Relaxed structures: P3121 BeF2(10-11) on F-43m ZnSe(110)

3 cells of BeF2(10-11) on 4 of ZnSe(110), with [2-1-1-3] along [1-1-2]; the film is strained by +0.7% and −0.1% in the plane and +0.0% along its normal. The learned potential PET-MAD placed the film on the substrate, for up to three pairs of terminations. DFT then relaxed up to 6 Å on each side of the interface, with the rest of the substrate held and the rest of the film rigid, and the same atoms of each slab alone.

The interface (54 Be, 108 F, 40 Se and 40 Zn atoms), relaxed in r2SCAN+rVV10:
242
Lattice="3.9914 5.6447 0 -11.9743 5.6447 0 0 0 51.2" pbc="T T F"
Se -7.986 4.356 6.585
Se -3.995 4.356 6.585
Se -0.003 4.356 6.585
Se -7.986 10.001 6.585
Zn -5.992 3.236 7.217
Zn -2 3.236 7.217
Zn 1.991 3.236 7.217
Zn -5.992 8.88 7.217
Zn -7.982 5.633 8.654
Zn -3.991 5.633 8.654
Zn 0.001 5.633 8.654
Zn -7.982 11.277 8.654
Se -1.996 1.408 8.755
Se -9.979 7.052 8.755
Se -5.988 7.052 8.755
Se -1.996 7.052 8.755
Se -7.982 4.252 10.71
Se -3.991 4.252 10.71
Se 0.001 4.252 10.71
Se -7.982 9.897 10.71
Zn -5.986 2.833 10.753
Zn -1.994 2.833 10.753
Zn 1.997 2.833 10.753
Zn -5.986 8.478 10.753
Zn 0 0 12.723
Se -1.996 1.411 12.723
Zn -7.983 5.645 12.723
Zn -3.991 5.645 12.723
Zn 0 5.645 12.723
Se -9.979 7.056 12.723
Se -5.987 7.056 12.723
Se -1.996 7.056 12.723
Zn -5.987 2.822 14.719
Zn -1.996 2.822 14.719
Zn 1.996 2.822 14.719
Se -7.983 4.234 14.719
Se -3.991 4.234 14.719
Se 0 4.233 14.719
Zn -5.987 8.467 14.719
Se -7.983 9.878 14.719
Zn 0 0 16.715
Se -1.996 1.411 16.715
Zn -7.983 5.645 16.715
Zn -3.991 5.645 16.715
Zn 0 5.645 16.715
Se -9.979 7.056 16.715
Se -5.987 7.056 16.715
Se -1.996 7.056 16.715
Zn -5.987 2.822 18.71
Zn -1.996 2.822 18.71
Zn 1.996 2.822 18.71
Se -7.983 4.234 18.71
Se -3.991 4.234 18.71
Se 0 4.233 18.71
Zn -5.987 8.467 18.71
Se -7.983 9.878 18.71
Se -2.035 1.376 20.73
Zn -0.055 5.631 20.683
Zn -8.025 5.657 20.682
Zn -4.06 5.677 20.681
Se -10.012 7.075 20.715
Se -2.041 7.052 20.684
Se -6.048 7.1 20.754
Zn -7.995 11.254 20.762
Se -0.103 4.103 22.622
Se -4.091 4.223 22.637
Zn -2.169 2.778 22.747
Se -8.083 4.211 22.668
Zn -2.091 8.458 22.693
Zn -9.977 8.454 22.759
Se -8.035 9.941 22.849
Zn -6.076 8.419 22.879
Zn -0.231 5.937 24.074
Zn -8.055 6.031 24.213
Zn -4.021 5.755 24.485
Zn -0.131 0.366 24.645
Se -2.107 7.179 24.713
Se -10.023 7.212 24.809
Se -2.317 1.477 24.858
Se -6.012 7.029 24.886
F -3.733 4.669 26.285
F -0.236 0.3 26.747
F -7.621 8.805 26.721
Be 0.479 6.813 27.189
F -0.174 5.415 27.285
F -0.371 2.836 27.351
F 1.836 4.089 27.365
F -9.845 4.934 27.477
F -4.59 2.166 27.615
Be -3.609 5.304 27.626
F -2.977 6.712 27.56
Be -8.9 8.896 27.629
Be -0.685 1.343 27.728
F -6.677 3.572 27.721
Be 0.377 4.061 27.886
Be -6.733 9.381 27.886
F -2.25 1.296 28.006
Be -6.433 5.006 27.991
F -7.585 5.914 28.031
F -9.463 7.494 27.977
Be -2.077 7.804 28.094
F -5.093 5.552 28.206
Be -9.137 6.038 28.275
F -2.917 4.537 28.802
F -5.839 8.448 28.775
F -8.029 9.609 28.754
F -0.024 1.066 29.11
F 0.302 4.041 29.459
F -2.153 7.69 29.639
F -9.39 5.773 29.767
Be -5.752 8.287 30.328
Be -3.033 4.494 30.354
F -6.302 4.378 30.491
F 0.341 6.258 30.536
Be -0.366 0.863 30.594
F -9.038 8.152 30.6
F -6.179 6.845 30.719
F -3.591 3.111 30.77
Be -0.097 4.791 30.772
F -4.288 8.516 30.816
Be -2.737 8.535 30.787
F 3.131 5.077 30.913
F -4.063 5.522 30.929
F -1.467 1.857 31.003
F -1.643 4.758 30.968
Be -9.57 6.751 30.956
F -6.736 9.246 31.038
Be -2.984 1.785 31.272
Be -5.58 5.535 31.268
Be -8.278 9.326 31.275
F -11.048 6.824 31.382
F 0.552 4.264 32.099
F -8.761 6.145 32.099
F -2.109 8.027 32.099
F -3.21 1.598 32.786
F -5.871 5.361 32.786
F -8.531 9.124 32.786
Be 0.313 4.106 33.623
Be -9 5.987 33.623
Be -2.348 7.869 33.623
F -0.347 0.165 33.683
F -3.008 3.928 33.683
F -5.669 7.691 33.683
F -0.194 2.67 33.913
F -9.507 4.551 33.913
F -2.855 6.433 33.913
Be -3.493 2.491 34.014
Be -6.153 6.254 34.014
Be -8.814 10.017 34.014
F -0.764 5.092 34.115
F -10.078 6.973 34.115
F -3.425 8.855 34.115
F -5.006 2.512 34.346
F 1.646 4.393 34.346
F -7.667 6.275 34.346
Be 0.376 1.323 34.406
Be -2.285 5.087 34.406
Be -4.946 8.85 34.406
F -2.743 1.934 35.243
F -5.404 5.697 35.243
F -8.065 9.46 35.243
F 0.148 1.149 35.93
F -2.513 4.912 35.93
F -5.174 8.676 35.93
Be -2.982 1.776 36.767
F 0.349 3.48 36.827
F -8.964 5.362 36.827
Be -5.643 5.539 36.767
F -2.312 7.243 36.827
Be -8.303 9.302 36.767
F -6.15 4.103 37.057
F 0.503 5.985 37.057
F -8.811 7.866 37.057
Be -0.135 2.043 37.158
Be -2.796 5.806 37.158
Be -5.457 9.569 37.158
F -4.059 2.762 37.259
F 2.593 4.643 37.259
F -6.72 6.525 37.259
F -1.649 2.063 37.49
Be -5.58 2.757 37.549
Be 1.072 4.638 37.549
F -4.31 5.827 37.49
Be -8.241 6.52 37.549
F -6.971 9.59 37.49
F 0.614 1.486 38.387
F -2.046 5.249 38.387
F -4.707 9.012 38.387
F 0.844 4.464 39.074
F -8.469 6.346 39.074
F -1.817 8.227 39.074
Be 0.361 1.302 39.902
F -5.641 4.922 39.907
Be -2.3 5.065 39.902
F 1.011 6.803 39.907
F -8.302 8.685 39.907
Be -4.96 8.828 39.902
F -2.782 3.632 40.173
F 3.871 5.513 40.173
F -5.443 7.395 40.173
Be -6.084 3.496 40.284
Be 0.568 5.378 40.284
Be -8.745 7.259 40.284
F -0.716 2.27 40.422
F -3.377 6.033 40.422
F -6.038 9.796 40.422
Be -2.252 2.279 40.697
F -0.958 5.362 40.658
Be -4.913 6.042 40.697
F -10.271 7.243 40.658
F -3.619 9.125 40.658
Be -7.574 9.805 40.697
F -5.309 3.004 41.521
F 1.343 4.885 41.521
F -7.97 6.767 41.521
F -2.535 2.061 42.18
F -5.196 5.824 42.18
F -7.857 9.588 42.18
Be -5.511 2.727 43.031
Be 1.142 4.608 43.031
Be -8.171 6.49 43.031
F 0.284 0.623 43.051
F 0.6 3.138 43.12
F -2.377 4.386 43.051
F -8.713 5.02 43.12
F -2.061 6.902 43.12
F -5.038 8.15 43.051
Be 1.137 1.776 43.291
Be -1.524 5.539 43.291
Be -4.184 9.302 43.291
Be -2.692 2.857 43.552
F -6.711 3.577 43.563
F -0.059 5.459 43.563
Be -5.353 6.62 43.552
F -9.372 7.34 43.563
Be -8.014 10.383 43.552
F -4.248 2.884 43.826
F 2.404 4.766 43.826
F -6.909 6.647 43.826
F -1.818 2.432 44.604
F -4.479 6.195 44.604
F -7.14 9.958 44.604

The strained slab of P3121 BeF2(10-11) alone (54 Be and 108 F atoms), relaxed in r2SCAN+rVV10:
162
Lattice="3.9914 5.6447 0 -11.9743 5.6447 0 0 0 32" pbc="T T F"
F -3.61 4.25 6.967
F -0.41 0.341 7.142
F -7.531 8.728 7.174
F -0.39 2.84 7.807
F 1.818 4.053 7.91
F -9.797 4.92 7.919
F -3.099 6.635 7.851
F -0.245 5.381 8.011
Be -8.855 8.9 8.045
Be -0.747 1.342 8.111
Be -3.61 5.143 8.077
Be 0.239 6.77 8.203
F -6.888 3.511 8.329
F -9.401 7.456 8.296
Be -6.696 9.381 8.324
F -2.358 1.451 8.445
Be 0.366 3.981 8.429
F -0.848 7.761 8.354
Be -2.386 7.709 8.616
F -5.103 5.38 8.725
F -7.561 5.878 8.746
Be -9.128 6.029 8.738
Be -6.476 4.873 8.8
F -8.001 9.601 9.18
F -5.807 8.472 9.277
F -2.842 4.651 9.378
F -0.135 1.067 9.551
F 0.254 3.943 10.008
F -9.54 5.804 10.212
F -2.541 7.532 10.154
Be -5.825 8.306 10.821
F -6.352 4.341 10.877
Be -3.068 4.503 10.876
Be -0.445 0.858 11.023
F 0.254 6.243 10.959
F -9.125 8.149 11.047
F -3.66 3.096 11.21
F -6.211 6.832 11.18
Be -0.179 4.76 11.25
Be -2.893 8.508 11.281
F 3.049 5.068 11.356
Be -9.672 6.755 11.415
F -4.417 8.618 11.431
F -1.555 1.834 11.474
F -1.704 4.745 11.55
F -4.127 5.488 11.477
F -6.839 9.231 11.515
Be -3.064 1.77 11.729
Be -5.641 5.52 11.736
Be -8.375 9.321 11.73
F 0.829 1.187 11.847
F 0.463 4.256 12.561
F -8.85 6.138 12.561
F -2.198 8.019 12.561
F -3.298 1.59 13.249
F -5.959 5.353 13.249
F -8.62 9.116 13.249
F -3.097 3.921 14.146
Be 0.224 4.098 14.085
F 3.555 5.802 14.146
Be -9.089 5.98 14.085
F -5.758 7.684 14.146
Be -2.436 7.861 14.085
F -0.283 2.662 14.376
F -9.596 4.544 14.376
F -2.944 6.425 14.376
Be -3.581 2.483 14.476
Be 3.071 4.365 14.476
Be -6.242 6.247 14.476
F -0.853 5.084 14.577
F -10.166 6.966 14.577
F -3.514 8.847 14.577
F -5.095 2.504 14.808
F 1.557 4.386 14.808
F -7.756 6.267 14.808
Be 0.287 1.316 14.868
Be -2.374 5.079 14.868
Be -5.035 8.842 14.868
F -2.832 1.926 15.705
F -5.493 5.689 15.705
F -8.154 9.453 15.705
F 0.059 1.142 16.392
F -2.602 4.905 16.392
F -5.263 8.668 16.392
Be -3.07 1.768 17.229
Be -5.731 5.531 17.229
Be -8.392 9.294 17.229
F 0.26 3.472 17.289
F -9.053 5.354 17.289
F -2.401 7.235 17.289
F -6.239 4.095 17.52
F 0.414 5.977 17.52
F -8.899 7.859 17.52
Be -0.224 2.035 17.62
Be -2.885 5.798 17.62
Be -5.546 9.561 17.62
F -4.148 2.754 17.721
F 2.504 4.636 17.721
F -6.809 6.517 17.721
F -1.738 2.056 17.952
Be -5.669 2.749 18.012
Be 0.983 4.631 18.012
F -4.399 5.819 17.952
Be -8.33 6.512 18.012
F -7.06 9.582 17.952
F 0.526 1.478 18.849
F -2.135 5.241 18.849
F -4.796 9.004 18.849
F 0.755 4.456 19.536
F -8.558 6.338 19.536
F -1.905 8.22 19.536
Be 0.273 1.294 20.364
F -5.73 4.914 20.37
Be -2.388 5.057 20.364
F 0.923 6.796 20.37
F -8.391 8.677 20.37
Be -5.049 8.82 20.364
F -2.87 3.624 20.635
F 3.782 5.506 20.635
F -5.531 7.387 20.635
Be -6.173 3.489 20.746
Be 0.48 5.37 20.746
Be -8.834 7.252 20.746
F -0.805 2.263 20.884
F -3.466 6.026 20.884
F -6.127 9.789 20.884
F -1.047 5.354 21.12
F -10.36 7.236 21.12
F -3.708 9.117 21.12
Be -2.341 2.271 21.16
Be -5.002 6.034 21.16
Be -7.663 9.797 21.16
F -5.398 2.996 21.983
F 1.254 4.878 21.983
F -8.059 6.759 21.983
F -2.624 2.054 22.642
F -5.285 5.817 22.642
F -7.946 9.58 22.642
F 0.195 0.616 23.514
Be -5.599 2.719 23.493
F -2.466 4.379 23.514
Be 1.053 4.601 23.493
Be -8.26 6.482 23.493
F -5.127 8.142 23.514
F 0.511 3.131 23.582
F -8.802 5.013 23.582
F -2.15 6.894 23.582
Be 1.049 1.768 23.753
Be -1.612 5.532 23.753
Be -4.273 9.295 23.753
Be -2.781 2.849 24.014
F -6.8 3.569 24.025
F -0.148 5.451 24.025
Be -5.442 6.612 24.014
F -9.461 7.332 24.025
Be -8.103 10.376 24.014
F -4.337 2.877 24.288
F 2.316 4.758 24.288
F -6.998 6.64 24.288
F -1.907 2.425 25.066
F -4.568 6.188 25.066
F -7.229 9.951 25.066
